Relaxed point defects in Li2CdGeO4 (Pmn21)

Each is one defect in a periodic cell, named by the atoms that it adds and removes. Nearby atoms may have rearranged, and its site needn't be the most stable one. Unless it was free, the lattice is the bulk crystal's, which may come from another functional.

One interstitial H atom (Cd8Ge8HLi16O32, charge +1), loosely relaxed in r2SCAN:
65
Lattice="6.6587 5.4325 -5.1287 6.6587 -5.4325 -5.1287 -6.6587 5.4325 -5.1287" pbc="T T T"
O 6.628 4.378 -13.605
Li 4.969 3.666 -12.866
Li 8.336 3.693 -12.886
O 3.335 6.586 -11.071
O 3.323 1.151 -11.049
O 9.987 1.224 -11.039
O 8.037 3.549 -10.965
O 1.368 3.619 -10.938
O 5.201 3.633 -10.943
O 1.378 9.023 -10.909
O 6.618 0.679 -10.691
Li 8.17 1.69 -10.382
Li 1.663 1.819 -10.297
Li 4.997 1.809 -10.337
Ge 6.648 4.42 -10.29
Cd 3.292 4.453 -10.31
Li 1.665 7.241 -10.287
O 6.673 -1.093 -8.479
O 6.655 4.327 -8.512
O 0.007 4.351 -8.497
O -1.944 1.915 -8.449
O 4.774 1.871 -8.402
O 8.602 1.914 -8.435
O -1.908 7.268 -8.387
O 1.911 7.301 -8.372
O 3.336 -0.737 -8.253
O 1.918 1.863 -8.31
O 9.975 -0.683 -8.112
O 3.324 4.754 -8.081
Ge 3.362 0.976 -7.856
Li 4.971 -1.749 -7.76
Cd 6.687 1.03 -7.78
Cd -0.034 1.058 -7.75
Cd 0.008 6.474 -7.759
Li 8.33 -1.787 -7.739
Ge 9.993 1.049 -7.708
Li -1.589 3.684 -7.677
Li 1.68 3.689 -7.724
Li 4.98 3.687 -7.744
Ge -3.321 6.453 -7.694
Ge 3.333 6.498 -7.698
Li 8.227 3.678 -7.642
O 3.508 0.913 -6.008
H 4.031 0.077 -5.897
O 5.122 -1.641 -5.797
O -1.372 3.527 -5.803
O 1.463 3.581 -5.787
O 5.215 3.66 -5.808
O 6.695 -4.676 -5.559
O 0.022 0.729 -5.558
O 6.678 0.783 -5.565
Li 5.122 -3.643 -5.27
Cd -3.311 4.392 -5.33
Li 1.686 1.731 -5.185
Li 5.086 1.877 -5.151
Cd 3.326 4.512 -5.189
Ge 6.63 -0.951 -5.139
Li -1.645 1.764 -5.143
Ge 0.018 4.378 -5.126
Ge 6.647 4.457 -5.12
Cd 3.228 -1.876 -4.722
O 1.936 1.828 -3.281
O -1.884 1.86 -3.215
O 3.33 -0.755 -2.834
Cd 0.031 1.006 -2.658

One interstitial H atom (Cd20Ge20HLi40O80, charge -1), relaxed in r2SCAN:
161
Lattice="-13.3175 0 0 -6.6587 -5.4325 10.2575 -6.6587 10.865 5.1287" pbc="T T T"
O -15.211 1.834 1.897
O -11.401 1.827 1.904
O -8.572 1.814 1.879
O -4.751 1.822 1.879
O -3.322 -0.739 2.113
O -9.992 -0.747 2.168
Cd -13.311 1 2.524
Cd -6.659 0.991 2.491
Ge -3.322 0.996 2.532
Li -14.979 3.643 2.527
Li -11.647 3.643 2.537
Li -8.336 3.632 2.509
Li -5 3.629 2.502
Ge -9.984 0.994 2.573
O -16.634 1.095 4.309
O -9.982 1.082 4.347
O -16.657 6.519 4.328
O -9.987 6.532 4.334
O -5.243 -1.823 4.449
O -8.089 3.583 4.427
O -5.24 3.584 4.422
O -11.903 9.01 4.442
O -11.903 -1.886 4.477
O -14.744 -1.843 4.455
O -8.064 -1.823 4.458
O -14.73 3.583 4.451
O -11.891 3.584 4.465
O -18.542 9.018 4.46
O -14.752 9.014 4.452
O -8.047 8.991 4.492
O -13.303 0.706 4.731
O -6.656 0.743 4.7
O -13.312 6.149 4.699
O -6.664 6.146 4.698
Li -4.986 1.772 5.047
Cd -9.976 9.872 4.994
Cd -9.994 -1.059 5.085
Cd -16.648 -1.012 5.068
Ge -13.316 -1.04 5.131
Ge -6.653 -0.988 5.137
Li -14.974 1.771 5.086
Li -11.645 1.771 5.099
Li -8.319 1.779 5.093
Cd -16.648 4.4 5.062
Ge -13.316 4.415 5.122
Cd -9.982 4.417 5.088
Ge -6.664 4.404 5.091
Li -18.322 7.2 5.081
Li -14.98 7.2 5.062
Li -11.654 7.212 5.087
Li -8.32 7.196 5.103
Ge -13.322 9.839 5.101
Ge -6.641 9.835 5.146
Cd -16.643 9.851 5.085
O -13.316 -1.113 6.907
O -6.645 -1.062 6.91
O -18.027 1.797 6.949
O -13.324 4.321 6.899
O -6.658 4.3 6.857
O -19.957 9.747 6.922
O -13.32 9.745 6.88
O -15.21 -3.629 7.031
O -8.554 -3.578 7.034
O -4.745 -3.591 7.03
O -15.209 1.834 7.02
O -11.396 1.841 7.026
O -8.554 1.844 7.02
O -8.571 7.249 7.02
O -18.076 7.252 6.994
O -15.218 7.269 6.969
O -11.416 7.253 7.015
O -11.381 -3.558 7.094
O -16.623 -0.751 7.278
O -9.981 -0.719 7.292
O -16.643 4.71 7.259
O -9.988 4.696 7.291
Cd -13.302 1.005 7.635
Li -18.298 3.617 7.582
Cd -19.976 6.4 7.649
Cd -13.329 6.443 7.648
Li -11.646 9.075 7.637
Li -8.324 9.062 7.646
Li -18.306 -1.779 7.66
Li -14.966 -1.821 7.657
Li -11.65 -1.773 7.676
Li -8.307 -1.769 7.66
Ge -16.627 0.992 7.676
Ge -9.971 1.022 7.695
Cd -6.625 1.09 7.683
Li -15 3.655 7.674
Li -11.654 3.653 7.667
Li -8.299 3.655 7.687
Ge -9.994 6.438 7.696
Ge -16.637 6.453 7.661
Li -18.307 9.043 7.675
Li -14.978 9.065 7.653
O -16.633 1.077 9.449
O -18.648 3.389 9.402
O -16.591 6.609 9.416
O -16.647 -4.327 9.47
O -9.972 -4.249 9.522
O -9.98 1.117 9.468
O -10.025 6.548 9.468
O -18.554 -1.853 9.591
O -8.065 -1.85 9.588
O -14.734 -1.838 9.585
O -11.898 -1.807 9.596
O -21.358 3.62 9.595
O -14.8 3.649 9.621
O -11.911 3.615 9.592
O -13.316 -4.721 9.81
O -20.082 6.146 9.817
O -6.645 -4.72 9.868
O -19.981 0.707 9.867
O -13.329 0.745 9.853
O -13.317 6.171 9.859
Li -18.307 -3.66 10.231
Li -14.965 -3.662 10.195
Li -11.672 -3.636 10.202
Li -8.297 -3.648 10.238
Cd -16.644 -1.028 10.203
Cd -9.971 -1.015 10.189
Li -18.306 1.738 10.204
Li -21.619 1.819 10.218
Li -14.999 1.81 10.217
Li -11.654 1.8 10.214
Cd -16.741 4.432 10.244
Cd -9.941 4.409 10.196
Li -21.669 7.201 10.219
Li -14.97 7.225 10.228
Li -11.668 7.226 10.23
Ge -19.97 -1.026 10.269
Ge -13.325 -0.998 10.255
Ge -19.852 4.398 10.268
Ge -13.337 4.43 10.265
Li -18.305 7.114 10.252
H -18.276 5.174 10.964
O -19.968 -1.112 12.044
O -13.33 -1.116 12.028
O -20.096 4.189 12.048
O -13.305 4.32 12.038
O -21.906 1.799 12.142
O -18.047 1.844 12.131
O -15.222 1.832 12.148
O -11.414 1.82 12.142
O -10 -0.758 12.408
O -16.649 -0.731 12.412
O -23.343 4.696 12.419
O -16.529 4.698 12.645
Cd -19.969 1.051 12.742
Cd -19.94 6.324 12.681
Ge -23.32 0.981 12.813
Ge -16.642 1.012 12.817
Cd -13.322 1.004 12.756
Li -21.718 3.608 12.786
Li -14.937 3.629 12.823
Li -11.654 3.635 12.784
Li -18.302 3.682 12.752
Ge -23.303 6.434 12.823
Cd -13.314 6.435 12.781
Ge -16.62 6.462 12.874
